Relaxed crystal structures

MnCo5 (P-62m), relaxed in r2SCAN:
{"group": "P-62m", "cell": {"a": 4.308, "c": 4.198}, "sites": [["Mn", "1a", 0, 0, 0], ["Co", "2c", "1/3", "2/3", 0], ["Co", "3g", 0.336, 0, 0.5]]}

MnCo5 (P-3m1), relaxed in r2SCAN:
{"group": "P-3m1", "cell": {"a": 4.003, "c": 4.904}, "sites": [["Mn", "1a", 0, 0, 0], ["Co", "1b", 0, 0, 0.5], ["Co", "2d", "1/3", "2/3", 0.1727], ["Co", "2d", "1/3", "2/3", 0.6651]]}

Fe13Ge2 (P-1), relaxed in r2SCAN:
{"group": "P-1", "cell": {"a": 4.716, "b": 6.432, "c": 6.52, "alpha": 66.79, "beta": 81.51, "gamma": 82.41}, "sites": [["Fe", "1a", 0, 0, 0], ["Fe", "2i", 0.1336, 0.8041, 0.4659], ["Fe", "2i", 0.1978, 0.2038, 0.1991], ["Fe", "2i", 0.277, 0.606, 0.9281], ["Fe", "2i", 0.3349, 0.0043, 0.6662], ["Fe", "2i", 0.4066, 0.3996, 0.3988], ["Fe", "2i", 0.4562, 0.8035, 0.131], ["Ge", "2i", 0.0718, 0.3973, 0.7441]]}

MnAl2 (I4/mmm), no spin, relaxed in r2SCAN:
{"group": "I4/mmm", "cell": {"a": 3.001, "c": 8.618}, "sites": [["Mn", "2a", 0, 0, 0], ["Al", "4e", 0, 0, 0.3481]]}

FeAl2 (I4/mmm), no spin, relaxed in r2SCAN:
{"group": "I4/mmm", "cell": {"a": 2.969, "c": 8.471}, "sites": [["Fe", "2a", 0, 0, 0], ["Al", "4e", 0, 0, 0.3472]]}

Fe4Ni (Fmmm), relaxed in r2SCAN:
{"group": "Fmmm", "cell": {"a": 2.955, "b": 3.959, "c": 19.691}, "sites": [["Fe", "8i", 0, 0, 0.1991], ["Fe", "8i", 0, 0, 0.4024], ["Ni", "4a", 0, 0, 0]]}
